Relaxed point defects in GeS2 (P21/c)

Each is one defect in a periodic cell, named by the atoms that it adds and removes. Nearby atoms may have rearranged, and its site needn't be the most stable one. Unless it was free, the lattice is the bulk crystal's, which may come from another functional.

Mn in place of one Ge atom (Ge31MnS64, charge +3, atomic moments summing to 3.3 μB), loosely relaxed in r2SCAN+rVV10:
96
Lattice="6.5523 0 11.4484 6.886 0 -11.4385 0 16.1224 0" pbc="T T T"
S 7.324 5.305 -10.307
S 7.966 10.937 -9.064
Ge 5.658 4.944 -8.871
Ge 5.774 10.522 -8.929
Ge 7.991 13.037 -8.311
Ge 7.883 2.474 -8.195
S 5.678 2.859 -8.072
S 8.998 4.18 -7.245
S 8.346 0.584 -7.102
S 5.609 6.299 -7.1
S 4.994 9.893 -6.921
S 6.307 13.428 -6.905
S 3.985 2.699 -4.637
S 7.317 2.722 -4.622
S 10.709 2.682 -4.616
S 8.868 6.527 -4.259
S 5.374 15.566 -4.32
S 7.812 9.519 -4.223
S 4.607 12.02 -4.136
S 11.236 8.396 -3.498
S 4.526 8.513 -3.412
Ge 2.334 8.103 -3.35
S 7.986 13.211 -3.34
Ge 2.301 2.412 -3.204
Ge 8.997 2.398 -3.222
Ge 5.636 3.142 -3.221
Ge 5.78 13.683 -3.194
Mn 9.119 8.302 -2.995
Ge 7.836 11.126 -2.654
S 5.677 5.282 -2.579
Ge 11.381 10.453 -2.632
Ge 7.878 5.589 -2.473
Ge 4.524 10.541 -2.482
Ge 11.188 0.019 -2.322
Ge 4.563 0.071 -2.323
S 8.982 0.381 -2.27
S 2.352 0.396 -2.242
S 2.295 3.918 -1.57
S 8.995 3.892 -1.568
S 12.267 1.746 -1.374
S 5.593 1.851 -1.41
S 1.527 7.455 -1.361
S 9.493 10.263 -1.38
S 8.28 7.384 -1.204
S 5.063 14.344 -1.18
S 11.661 14.267 -1.205
S 2.824 10.805 -1.077
S 6.261 10.808 -1.118
S 10.571 5.337 1.132
S 3.85 5.361 1.117
S 8.433 1.829 1.194
S 1.751 1.869 1.22
S 7.159 5.319 1.15
S 11.884 8.634 1.402
S 5.148 8.666 1.391
S 7.855 14.34 1.377
S 1.171 14.387 1.357
S 11.134 12.159 1.548
S 4.487 12.216 1.558
S 4.448 15.741 2.219
S 11.135 15.709 2.184
Ge 2.242 16.112 2.319
Ge 8.931 16.083 2.305
Ge 2.135 5.632 2.512
Ge 8.865 5.615 2.535
Ge 5.605 10.533 2.536
S 7.803 10.91 2.456
Ge 5.477 4.963 2.574
Ge 7.686 2.451 3.212
Ge 7.824 13.022 3.173
Ge 4.453 13.724 3.191
Ge 11.15 13.694 3.162
S 5.488 2.873 3.358
S 2.118 7.669 3.428
Ge 4.318 8.043 3.378
Ge 11.073 8.026 3.402
S 8.87 7.645 3.473
S 8.831 4.123 4.179
S 8.147 0.567 4.317
S 5.419 6.327 4.333
S 4.773 9.9 4.52
S 2.737 13.447 4.579
S 6.146 13.431 4.585
S 9.47 13.444 4.599
S 7.136 2.675 6.873
S 8.482 6.237 6.948
S 5.109 15.536 7.11
S 7.758 9.805 7.153
S 4.373 11.997 7.251
S 7.746 13.26 8.104
Ge 5.553 13.66 8.225
Ge 5.453 3.075 8.283
Ge 7.674 5.582 8.936
Ge 7.762 11.183 8.903
S 5.482 5.176 9.027
S 6.054 10.815 10.311

Mn in place of one Ge atom (Ge31MnS64, charge +1, atomic moments summing to 2 μB), loosely relaxed in r2SCAN+rVV10:
96
Lattice="6.5523 0 11.4484 6.886 0 -11.4385 0 16.1224 0" pbc="T T T"
S 7.346 5.325 -10.297
S 7.981 10.94 -9.069
Ge 5.681 4.948 -8.857
Ge 5.79 10.524 -8.931
Ge 8.002 13.039 -8.325
Ge 7.909 2.484 -8.212
S 5.705 2.849 -8.131
S 9.027 4.176 -7.248
S 8.34 0.595 -7.102
S 5.645 6.299 -7.089
S 5.024 9.89 -6.921
S 6.316 13.394 -6.905
S 3.988 2.706 -4.621
S 10.712 2.686 -4.611
S 7.31 2.797 -4.615
S 8.795 6.526 -4.263
S 5.359 15.562 -4.328
S 7.777 9.524 -4.228
S 4.609 11.997 -4.151
S 11.196 8.379 -3.523
Ge 2.286 8.108 -3.374
S 4.489 8.496 -3.418
S 7.958 13.216 -3.32
Ge 2.296 2.437 -3.191
Ge 8.99 2.429 -3.229
Ge 5.626 3.132 -3.193
Ge 5.745 13.682 -3.201
Mn 9.082 8.295 -3.007
Ge 11.36 10.436 -2.655
Ge 7.815 11.126 -2.657
S 5.652 5.261 -2.498
Ge 7.849 5.583 -2.453
Ge 4.503 10.523 -2.495
Ge 11.145 0.018 -2.337
Ge 4.536 0.073 -2.334
S 2.333 0.41 -2.26
S 8.945 0.403 -2.302
S 9.013 3.914 -1.565
S 2.297 3.95 -1.571
S 12.259 1.714 -1.379
S 5.616 1.814 -1.407
S 1.468 7.477 -1.388
S 9.477 10.268 -1.388
S 8.264 7.39 -1.203
S 11.554 14.249 -1.224
S 4.997 14.328 -1.199
S 2.807 10.812 -1.091
S 6.239 10.788 -1.126
S 3.873 5.376 1.127
S 10.592 5.353 1.148
S 8.518 1.836 1.202
S 1.834 1.874 1.228
S 7.185 5.338 1.161
S 11.927 8.628 1.409
S 5.208 8.655 1.407
S 1.166 14.406 1.364
S 7.865 14.364 1.389
S 11.142 12.149 1.547
S 4.485 12.193 1.567
S 11.164 15.707 2.233
S 4.466 15.734 2.266
Ge 2.264 16.112 2.333
Ge 8.965 16.087 2.325
Ge 2.158 5.638 2.526
Ge 5.622 10.532 2.545
S 7.818 10.915 2.462
Ge 5.496 4.959 2.582
Ge 8.888 5.626 2.555
Ge 7.721 2.462 3.201
Ge 7.835 13.028 3.164
Ge 4.465 13.707 3.188
Ge 11.161 13.68 3.159
S 5.521 2.854 3.291
S 2.158 7.677 3.426
Ge 4.36 8.022 3.385
Ge 11.113 8.018 3.409
S 8.908 7.662 3.465
S 8.856 4.126 4.181
S 8.153 0.581 4.322
S 5.455 6.312 4.345
S 4.793 9.884 4.527
S 2.741 13.439 4.575
S 6.156 13.41 4.587
S 9.478 13.441 4.598
S 7.133 2.692 6.881
S 8.429 6.249 6.927
S 7.748 9.834 7.129
S 5.074 15.523 7.102
S 4.364 11.977 7.227
S 7.703 13.282 8.159
Ge 5.505 13.653 8.229
Ge 5.452 3.067 8.296
Ge 7.656 5.584 8.926
Ge 7.74 11.189 8.892
S 5.466 5.166 9.04
S 6.031 10.775 10.291

Mn in place of one Ge atom (Ge31MnS64, charge -1, atomic moments summing to 3.7 μB), loosely relaxed in r2SCAN+rVV10:
96
Lattice="6.5523 0 11.4484 6.886 0 -11.4385 0 16.1224 0" pbc="T T T"
S 7.346 5.323 -10.293
S 7.975 10.915 -9.005
Ge 5.674 4.952 -8.861
Ge 5.78 10.514 -8.918
Ge 7.988 13.007 -8.257
Ge 7.888 2.46 -8.226
S 5.688 2.846 -8.142
S 9.032 4.131 -7.273
S 8.293 0.577 -7.094
S 5.633 6.291 -7.089
S 4.99 9.886 -6.913
S 6.278 13.373 -6.872
S 3.94 2.722 -4.6
S 7.276 2.69 -4.601
S 10.685 2.678 -4.602
S 8.689 6.238 -4.549
S 8.29 9.902 -4.41
S 5.139 15.556 -4.399
S 4.315 12.016 -4.096
S 7.741 13.151 -3.682
Ge 9.162 8.132 -3.427
Ge 2.413 8.134 -3.316
S 11.389 8.395 -3.35
S 4.605 8.512 -3.291
Ge 5.643 13.644 -3.316
Ge 2.254 2.433 -3.175
Ge 8.971 2.418 -3.199
Ge 5.606 3.115 -3.182
Ge 7.847 5.625 -2.577
Mn 7.991 11.203 -2.595
S 5.641 5.227 -2.501
Ge 4.467 0.038 -2.361
Ge 11.246 10.425 -2.427
Ge 4.587 10.586 -2.409
Ge 11.18 0.021 -2.319
S 8.975 0.383 -2.281
S 2.264 0.423 -2.216
S 8.944 3.931 -1.584
S 2.215 3.935 -1.548
S 8.25 7.495 -1.456
S 5.573 1.764 -1.423
S 12.266 1.756 -1.38
S 1.515 7.479 -1.36
S 5 14.315 -1.257
S 11.611 14.302 -1.153
S 9.518 10.523 -1.075
S 6.27 10.992 -1.085
S 2.822 10.735 -1.034
S 7.186 5.346 1.135
S 3.878 5.35 1.118
S 10.598 5.351 1.129
S 1.805 1.819 1.222
S 8.524 1.836 1.207
S 11.945 8.617 1.419
S 5.181 8.652 1.355
S 1.158 14.356 1.411
S 7.841 14.377 1.383
S 11.155 12.148 1.545
S 4.474 12.237 1.546
S 11.153 15.701 2.25
S 4.442 15.717 2.328
Ge 8.955 16.079 2.327
S 7.806 10.918 2.402
Ge 2.243 16.075 2.359
Ge 2.17 5.62 2.523
Ge 8.886 5.629 2.526
Ge 5.606 10.539 2.468
Ge 5.516 4.968 2.569
Ge 7.809 13.012 3.142
Ge 7.728 2.468 3.203
Ge 4.439 13.672 3.227
Ge 11.156 13.661 3.161
S 5.53 2.865 3.298
S 2.176 7.654 3.429
S 8.903 7.657 3.447
Ge 4.378 8.038 3.357
Ge 11.109 8.018 3.407
S 8.862 4.14 4.169
S 8.147 0.583 4.325
S 5.475 6.328 4.324
S 4.813 9.911 4.474
S 2.734 13.401 4.634
S 6.153 13.373 4.598
S 9.45 13.429 4.575
S 7.11 2.697 6.872
S 8.532 6.269 6.971
S 5.122 15.491 7.148
S 7.837 9.818 7.176
S 4.366 11.956 7.372
S 7.731 13.266 8.202
Ge 5.43 3.095 8.286
Ge 5.528 13.608 8.302
Ge 7.659 5.62 8.926
Ge 7.776 11.168 8.948
S 5.457 5.211 8.969
S 6.086 10.819 10.357

Mn in place of one Ge atom (Ge31MnS64, charge -3, atomic moments summing to 3.9 μB), relaxed in r2SCAN+rVV10:
96
Lattice="6.5523 0 11.4484 6.886 0 -11.4385 0 16.1224 0" pbc="T T T"
S 7.342 5.319 -10.318
Ge 5.763 10.533 -8.981
S 7.975 10.915 -9.016
Ge 5.671 4.954 -8.872
Ge 7.997 13.016 -8.293
Ge 7.881 2.478 -8.162
S 5.679 2.844 -8.172
S 8.996 4.18 -7.225
S 8.304 0.586 -7.054
S 5.653 6.313 -7.113
S 4.97 9.878 -6.982
S 6.323 13.429 -6.878
S 7.305 2.72 -4.659
S 10.677 2.591 -4.605
S 3.942 2.652 -4.645
S 8.646 6.281 -4.465
S 5.272 15.533 -4.381
S 8.015 9.875 -4.329
S 4.61 11.973 -4.224
Ge 2.414 8.044 -3.501
S 4.622 8.429 -3.397
Ge 5.675 3.104 -3.318
Ge 9.015 8.131 -3.316
S 7.908 13.307 -3.312
Ge 2.26 2.425 -3.227
S 11.217 8.482 -3.227
Ge 5.705 13.66 -3.248
Mn 8.942 2.286 -2.999
Ge 4.501 10.494 -2.563
Ge 7.92 11.216 -2.563
S 5.599 5.197 -2.539
Ge 7.817 5.576 -2.465
Ge 4.47 0.067 -2.385
S 2.267 0.391 -2.297
Ge 11.279 10.528 -2.31
Ge 11.175 16.107 -2.158
S 9.07 0.241 -1.77
S 2.263 3.916 -1.583
S 5.554 1.784 -1.481
S 1.517 7.468 -1.512
S 12.424 1.728 -1.424
S 8.962 4.076 -1.441
S 8.045 7.569 -1.396
S 4.904 14.304 -1.26
S 2.771 10.762 -1.235
S 6.202 10.862 -1.174
S 11.977 14.264 -1.13
S 9.48 10.859 -1.034
S 3.873 5.344 1.133
S 7.151 5.288 1.136
S 10.604 5.344 1.109
S 8.447 1.826 1.158
S 1.831 1.86 1.279
S 11.877 8.677 1.321
S 5.204 8.649 1.393
S 7.885 14.313 1.367
S 1.196 14.39 1.401
S 4.483 12.206 1.548
S 11.229 12.237 1.52
S 4.455 15.718 2.333
S 11.139 15.733 2.258
Ge 8.931 16.087 2.274
Ge 2.253 16.107 2.394
Ge 2.148 5.6 2.516
Ge 8.877 5.584 2.494
Ge 5.603 10.53 2.526
S 7.803 10.906 2.488
Ge 5.503 4.959 2.597
Ge 7.698 2.45 3.18
Ge 7.828 13.025 3.179
Ge 4.458 13.674 3.215
Ge 11.162 13.699 3.183
S 5.506 2.866 3.343
Ge 11.095 8.002 3.334
S 8.889 7.608 3.431
S 2.153 7.658 3.389
Ge 4.351 8.028 3.376
S 8.871 4.1 4.14
S 8.121 0.555 4.284
S 5.427 6.326 4.356
S 4.759 9.904 4.508
S 2.747 13.383 4.61
S 6.153 13.392 4.611
S 9.47 13.432 4.614
S 7.139 2.715 6.833
S 8.55 6.123 6.889
S 8.009 9.704 6.87
S 4.966 15.534 7.183
S 4.488 11.959 7.427
S 7.837 13.314 7.95
Ge 5.377 3.023 8.199
Ge 5.675 13.709 8.236
Ge 7.636 11.122 8.699
S 5.473 5.159 8.934
Ge 7.654 5.547 8.865
S 6.084 10.721 10.502

Mn in place of one Ge atom (Ge31MnS64, charge -2, atomic moments summing to 4.5 μB), relaxed in r2SCAN+rVV10:
96
Lattice="6.5523 0 11.4484 6.886 0 -11.4385 0 16.1224 0" pbc="T T T"
S 7.34 5.326 -10.288
S 7.953 10.911 -8.994
Ge 5.67 4.962 -8.851
Ge 5.753 10.523 -8.926
Ge 7.878 2.455 -8.223
Ge 7.979 12.997 -8.232
S 5.68 2.854 -8.135
S 9.026 4.123 -7.273
S 8.278 0.575 -7.086
S 5.635 6.301 -7.078
S 4.959 9.906 -6.918
S 6.288 13.38 -6.832
S 3.942 2.747 -4.593
S 7.285 2.674 -4.585
S 10.687 2.681 -4.585
S 8.745 6.142 -4.519
S 8.015 9.715 -4.532
S 5.142 15.566 -4.395
S 4.469 12.038 -4.076
S 7.911 13.389 -3.551
Ge 9.07 8.148 -3.508
Ge 2.398 8.143 -3.355
S 11.301 8.449 -3.409
S 4.576 8.511 -3.403
Ge 5.803 13.685 -3.295
Ge 2.262 2.437 -3.168
Ge 8.977 2.419 -3.174
Ge 5.615 3.12 -3.172
Mn 7.986 11.198 -2.671
S 5.663 5.227 -2.492
Ge 7.881 5.62 -2.548
Ge 4.473 0.024 -2.364
Ge 11.215 10.443 -2.397
Ge 4.631 10.556 -2.417
Ge 11.193 0.012 -2.32
S 8.993 0.39 -2.26
S 2.266 0.428 -2.216
S 2.208 3.943 -1.544
S 8.939 3.905 -1.54
S 8.259 7.504 -1.467
S 5.561 1.767 -1.418
S 12.278 1.752 -1.377
S 1.522 7.486 -1.381
S 5.019 14.328 -1.247
S 11.63 14.292 -1.163
S 2.826 10.71 -1.088
S 6.27 10.816 -1.065
S 9.586 10.654 -1.021
S 3.871 5.347 1.121
S 7.182 5.359 1.137
S 10.595 5.359 1.137
S 1.789 1.806 1.225
S 8.527 1.826 1.221
S 5.158 8.645 1.332
S 11.929 8.618 1.423
S 1.143 14.344 1.429
S 7.845 14.377 1.39
S 4.493 12.253 1.504
S 11.149 12.177 1.555
S 4.428 15.713 2.341
S 11.153 15.704 2.292
Ge 8.954 16.069 2.348
Ge 5.602 10.54 2.423
S 7.808 10.91 2.383
Ge 2.229 16.063 2.369
Ge 2.165 5.622 2.529
Ge 8.881 5.636 2.53
Ge 5.514 4.977 2.57
Ge 7.811 12.998 3.141
Ge 7.723 2.465 3.211
Ge 4.431 13.653 3.215
Ge 11.162 13.658 3.2
S 5.527 2.87 3.294
Ge 4.365 8.05 3.345
S 2.165 7.647 3.447
Ge 11.104 8.028 3.417
S 8.897 7.659 3.461
S 8.855 4.141 4.17
S 8.132 0.582 4.339
S 5.469 6.339 4.32
S 4.806 9.932 4.44
S 2.741 13.377 4.64
S 6.147 13.36 4.587
S 9.438 13.413 4.595
S 7.112 2.698 6.881
S 8.5 6.26 6.954
S 7.803 9.816 7.143
S 5.135 15.495 7.145
S 4.41 11.941 7.351
S 7.746 13.267 8.194
Ge 5.434 3.101 8.297
Ge 5.539 13.597 8.286
Ge 7.653 5.626 8.919
Ge 7.772 11.158 8.924
S 5.449 5.22 8.971
S 6.107 10.804 10.344

Mn in place of one Ge atom (Ge31MnS64, atomic moments summing to 2.9 μB), loosely relaxed in r2SCAN+rVV10:
96
Lattice="6.5523 0 11.4484 6.886 0 -11.4385 0 16.1224 0" pbc="T T T"
S 7.339 5.329 -10.287
S 7.971 10.936 -9.091
Ge 5.778 10.521 -8.952
Ge 5.667 4.949 -8.855
Ge 7.995 13.031 -8.341
Ge 7.9 2.484 -8.2
S 5.695 2.844 -8.136
S 8.985 4.184 -7.219
S 8.335 0.588 -7.101
S 5.641 6.304 -7.09
S 5.011 9.894 -6.941
S 6.314 13.384 -6.914
S 3.959 2.665 -4.616
S 7.287 2.708 -4.602
S 10.68 2.73 -4.569
S 7.901 9.553 -4.308
S 5.341 15.532 -4.323
S 8.839 6.455 -4.214
S 4.591 11.997 -4.143
S 11.267 8.453 -3.741
Ge 2.338 8.113 -3.382
S 4.543 8.465 -3.4
S 7.959 13.206 -3.317
Ge 2.272 2.434 -3.181
Ge 8.961 2.458 -3.179
Ge 5.606 3.116 -3.199
Ge 5.759 13.655 -3.188
Mn 9.149 8.265 -2.944
Ge 11.394 10.415 -2.789
Ge 7.867 11.07 -2.721
S 5.591 5.236 -2.554
Ge 4.551 10.502 -2.499
Ge 7.79 5.648 -2.432
Ge 4.517 0.053 -2.335
Ge 11.178 0.055 -2.32
S 8.979 0.417 -2.264
S 2.31 0.407 -2.247
S 2.252 3.948 -1.561
S 8.888 3.918 -1.514
S 5.592 1.791 -1.409
S 12.27 1.763 -1.355
S 1.488 7.498 -1.401
S 9.558 10.267 -1.435
S 8.042 7.427 -1.168
S 6.287 10.805 -1.153
S 4.983 14.315 -1.195
S 11.613 14.291 -1.211
S 2.839 10.797 -1.105
S 8.483 1.84 1.239
S 1.834 1.88 1.24
S 3.87 5.328 1.175
S 7.15 5.292 1.226
S 10.572 5.346 1.157
S 5.213 8.623 1.421
S 11.914 8.623 1.395
S 1.149 14.413 1.356
S 7.868 14.371 1.383
S 4.489 12.185 1.539
S 11.151 12.159 1.52
S 11.154 15.71 2.244
S 4.456 15.724 2.25
Ge 2.257 16.109 2.334
Ge 8.953 16.088 2.343
S 7.82 10.909 2.431
Ge 2.147 5.64 2.548
Ge 5.622 10.52 2.523
Ge 8.874 5.606 2.577
Ge 5.479 4.936 2.657
Ge 7.832 13.015 3.143
Ge 11.161 13.671 3.148
Ge 4.46 13.689 3.165
Ge 7.71 2.456 3.252
S 5.512 2.84 3.401
S 2.153 7.684 3.431
Ge 4.358 8.03 3.411
Ge 11.104 8.016 3.398
S 8.901 7.651 3.473
S 8.877 4.111 4.212
S 8.155 0.562 4.352
S 5.421 6.314 4.399
S 4.808 9.913 4.517
S 2.737 13.427 4.554
S 6.155 13.405 4.562
S 9.475 13.417 4.582
S 7.107 2.708 6.896
S 8.452 6.25 6.932
S 7.866 9.861 7.087
S 5.129 15.576 7.125
S 4.366 12.08 7.21
S 7.745 13.294 8.139
Ge 5.548 13.686 8.235
Ge 5.433 3.113 8.317
Ge 7.648 5.607 8.924
Ge 7.786 11.193 8.864
S 5.452 5.223 9.013
S 6.044 10.778 10.202

Mn in place of one Ge atom (Ge31MnS64, charge +2, atomic moments summing to 1.3 μB), loosely relaxed in r2SCAN+rVV10:
96
Lattice="6.5523 0 11.4484 6.886 0 -11.4385 0 16.1224 0" pbc="T T T"
S 7.359 5.314 -10.285
S 7.997 10.904 -9.007
Ge 5.667 4.933 -8.883
Ge 5.802 10.51 -8.924
Ge 8.013 13.006 -8.276
Ge 7.893 2.442 -8.233
S 5.698 2.845 -8.096
S 9.044 4.1 -7.258
S 8.326 0.563 -7.111
S 5.591 6.285 -7.118
S 4.971 9.877 -6.937
S 6.339 13.402 -6.856
S 3.975 2.696 -4.612
S 10.588 2.763 -4.493
S 8.659 6.239 -4.524
S 7.338 2.625 -4.445
S 7.981 9.82 -4.326
S 5.315 15.574 -4.287
S 4.579 12.016 -4.165
S 4.542 8.488 -3.482
S 11.296 8.493 -3.451
Ge 2.343 8.116 -3.404
Ge 9.102 8.122 -3.388
S 7.914 13.279 -3.261
Ge 2.233 2.429 -3.226
Mn 8.991 2.416 -3.163
Ge 5.717 13.672 -3.177
Ge 5.545 3.085 -3.093
Ge 7.791 5.645 -2.567
Ge 4.553 10.513 -2.534
Ge 11.271 10.519 -2.513
Ge 7.932 11.167 -2.55
S 9.045 0.474 -2.371
S 5.607 5.214 -2.444
Ge 4.415 0.028 -2.317
Ge 11.314 0.084 -2.292
S 2.209 0.387 -2.337
S 8.828 3.814 -1.62
S 2.223 3.925 -1.586
S 1.547 7.489 -1.399
S 8.28 7.462 -1.394
S 5.434 1.777 -1.32
S 12.325 1.815 -1.316
S 4.877 14.291 -1.188
S 11.649 14.325 -1.174
S 9.561 10.733 -1.103
S 2.844 10.769 -1.128
S 6.25 10.781 -1.136
S 7.183 5.311 1.1
S 10.596 5.319 1.094
S 3.854 5.355 1.118
S 1.787 1.817 1.202
S 8.528 1.808 1.183
S 5.18 8.642 1.394
S 11.927 8.634 1.386
S 1.18 14.342 1.38
S 7.885 14.35 1.389
S 4.491 12.183 1.563
S 11.208 12.183 1.566
S 11.177 15.701 2.249
S 4.454 15.704 2.253
Ge 2.252 16.072 2.329
Ge 8.977 16.072 2.33
S 7.831 10.908 2.431
Ge 5.507 4.942 2.536
Ge 2.167 5.612 2.549
Ge 8.884 5.61 2.489
Ge 5.634 10.513 2.531
Ge 7.724 2.452 3.177
Ge 7.845 13.009 3.167
Ge 4.469 13.68 3.202
Ge 11.191 13.68 3.205
S 5.526 2.841 3.277
S 8.876 7.646 3.398
Ge 4.382 8.014 3.394
Ge 11.078 8.016 3.368
S 2.181 7.634 3.489
S 8.859 4.125 4.14
S 8.157 0.583 4.318
S 5.489 6.283 4.311
S 4.839 9.876 4.528
S 2.763 13.418 4.607
S 6.169 13.395 4.591
S 9.481 13.43 4.608
S 7.05 2.741 6.856
S 8.435 6.248 6.914
S 7.799 9.836 7.108
S 5.186 15.593 7.147
S 4.369 12.031 7.295
S 7.737 13.284 8.133
Ge 5.543 13.666 8.255
Ge 5.453 3.164 8.354
Ge 7.658 5.623 8.915
Ge 7.765 11.183 8.878
S 5.44 5.261 9.03
S 6.084 10.833 10.306

Ru in place of one Ge atom (Ge31RuS64, charge -2), loosely relaxed in r2SCAN+rVV10:
96
Lattice="6.5523 0 11.4484 6.886 0 -11.4385 0 16.1224 0" pbc="T T T"
S 7.347 5.275 -10.312
S 8.013 10.913 -8.983
Ge 5.65 4.919 -8.906
Ge 5.811 10.517 -8.914
Ge 8.044 13.02 -8.265
Ge 7.915 2.483 -8.168
S 5.708 2.84 -8.122
S 9.073 4.163 -7.251
S 5.601 6.279 -7.142
S 8.326 0.601 -7.042
S 4.975 9.856 -6.94
S 6.349 13.397 -6.868
S 8.669 6.431 -4.787
S 3.738 2.661 -4.699
S 7.318 3.281 -4.514
S 8.05 9.902 -4.36
S 5.346 15.549 -4.438
S 4.607 12.056 -4.131
S 10.27 2.027 -3.93
Ge 5.416 3.41 -3.422
Ge 9.07 8.102 -3.436
S 4.549 8.495 -3.42
S 11.294 8.467 -3.408
Ge 2.341 8.083 -3.341
S 7.992 13.309 -3.316
Ge 2.073 2.443 -3.218
Ge 5.806 13.725 -3.223
Ge 7.734 5.446 -2.916
Ru 8.262 1.952 -2.8
S 5.404 5.444 -2.605
Ge 8.001 11.205 -2.585
Ge 4.594 10.534 -2.518
Ge 11.326 10.484 -2.493
Ge 4.651 0.195 -2.443
Ge 11.153 0.068 -2.228
S 2.453 0.496 -2.152
S 5.951 1.918 -1.744
S 8.787 3.849 -1.723
S 9.025 0.16 -1.597
S 2.165 3.951 -1.596
S 8.166 7.362 -1.586
S 1.491 7.467 -1.365
S 12.462 1.633 -1.176
S 6.312 10.837 -1.155
S 5.091 14.473 -1.241
S 2.905 10.764 -1.086
S 9.606 10.792 -1.108
S 11.837 14.253 -1.109
S 7.166 5.294 1.047
S 8.526 1.848 1.148
S 3.869 5.33 1.066
S 10.59 5.289 1.06
S 1.849 1.849 1.277
S 5.25 8.672 1.34
S 7.941 14.333 1.349
S 11.975 8.64 1.384
S 1.211 14.387 1.424
S 4.528 12.238 1.559
S 11.238 12.18 1.557
S 11.201 15.722 2.252
Ge 8.992 16.102 2.26
Ge 8.864 5.594 2.435
S 7.846 10.923 2.447
S 4.478 15.734 2.361
Ge 2.274 16.107 2.408
Ge 5.516 4.944 2.505
Ge 2.178 5.594 2.492
Ge 5.648 10.539 2.499
Ge 7.866 13.039 3.149
Ge 7.728 2.467 3.155
Ge 4.499 13.688 3.239
Ge 11.209 13.696 3.176
S 5.527 2.858 3.27
S 8.89 7.648 3.322
S 2.175 7.681 3.275
Ge 4.376 8.028 3.306
Ge 11.092 8.001 3.346
S 8.829 4.162 4.127
S 8.157 0.577 4.265
S 5.448 6.313 4.266
S 4.805 9.883 4.47
S 2.789 13.392 4.636
S 6.214 13.406 4.606
S 9.512 13.423 4.591
S 6.807 2.657 6.996
S 8.356 6.256 6.954
S 7.845 9.822 7.151
S 5.131 15.461 7.209
S 4.516 11.976 7.329
S 7.844 13.247 8.167
Ge 5.635 13.653 8.344
Ge 5.127 2.999 8.562
Ge 7.503 5.598 8.942
Ge 7.816 11.174 8.917
S 5.308 5.196 9.075
S 6.154 10.745 10.34

Ru in place of one Ge atom (Ge31RuS64), loosely relaxed in r2SCAN+rVV10:
96
Lattice="6.5523 0 11.4484 6.886 0 -11.4385 0 16.1224 0" pbc="T T T"
S 7.331 5.297 -10.307
S 7.976 10.922 -9.042
Ge 5.658 4.923 -8.875
Ge 5.781 10.508 -8.943
Ge 8.001 13.022 -8.309
Ge 7.886 2.47 -8.205
S 5.678 2.822 -8.149
S 8.97 4.171 -7.23
S 8.318 0.577 -7.095
S 5.634 6.288 -7.119
S 4.985 9.866 -6.95
S 6.312 13.388 -6.897
S 3.946 2.695 -4.593
S 7.251 2.668 -4.583
S 10.667 2.683 -4.62
S 8.754 6.447 -4.305
S 7.818 9.592 -4.263
S 5.212 15.556 -4.344
S 4.643 11.96 -4.157
S 11.285 8.435 -3.513
Ge 2.328 8.135 -3.316
S 4.537 8.475 -3.327
S 7.919 13.357 -3.308
Ge 8.964 2.404 -3.207
Ge 2.232 2.466 -3.194
Ge 5.593 3.104 -3.152
Ge 5.698 13.7 -3.213
Ru 9.132 8.381 -2.963
Ge 7.866 11.222 -2.72
Ge 11.471 10.483 -2.628
Ge 7.859 5.57 -2.512
Ge 4.589 10.528 -2.458
Ge 11.205 0.046 -2.355
S 5.632 5.193 -2.441
Ge 4.42 0.058 -2.336
S 2.223 0.439 -2.256
S 9.002 0.356 -2.313
S 2.201 3.957 -1.557
S 8.93 3.838 -1.54
S 9.526 10.33 -1.452
S 5.538 1.748 -1.386
S 12.272 1.775 -1.403
S 1.443 7.5 -1.358
S 8.249 7.346 -1.198
S 4.883 14.302 -1.221
S 11.683 14.298 -1.235
S 2.885 10.838 -1.067
S 6.32 10.876 -1.124
S 3.857 5.31 1.137
S 10.579 5.325 1.121
S 8.498 1.818 1.22
S 1.827 1.855 1.24
S 7.158 5.279 1.157
S 5.217 8.636 1.392
S 11.932 8.624 1.377
S 1.167 14.386 1.377
S 7.865 14.353 1.382
S 11.154 12.149 1.532
S 4.495 12.187 1.568
S 11.159 15.695 2.24
S 4.457 15.713 2.285
Ge 2.257 16.097 2.348
Ge 8.958 16.071 2.335
S 7.822 10.897 2.449
Ge 2.14 5.61 2.524
Ge 8.871 5.595 2.523
Ge 5.625 10.51 2.533
Ge 5.487 4.921 2.593
Ge 7.836 13.007 3.149
Ge 7.714 2.446 3.224
Ge 4.463 13.682 3.202
Ge 11.165 13.663 3.157
S 5.513 2.825 3.336
S 8.893 7.64 3.415
S 2.156 7.662 3.389
Ge 4.357 8.003 3.369
Ge 11.098 7.995 3.366
S 8.86 4.12 4.177
S 8.156 0.559 4.338
S 5.442 6.294 4.34
S 4.797 9.867 4.513
S 2.743 13.412 4.592
S 6.17 13.396 4.582
S 9.478 13.412 4.588
S 7.095 2.758 6.854
S 8.448 6.291 6.963
S 5.165 15.568 7.09
S 7.82 9.871 7.172
S 4.491 12.025 7.232
S 7.827 13.333 8.137
Ge 5.623 13.698 8.212
Ge 5.402 3.124 8.265
Ge 7.608 5.623 8.933
Ge 7.834 11.253 8.916
S 5.411 5.233 8.976
S 6.129 10.94 10.329
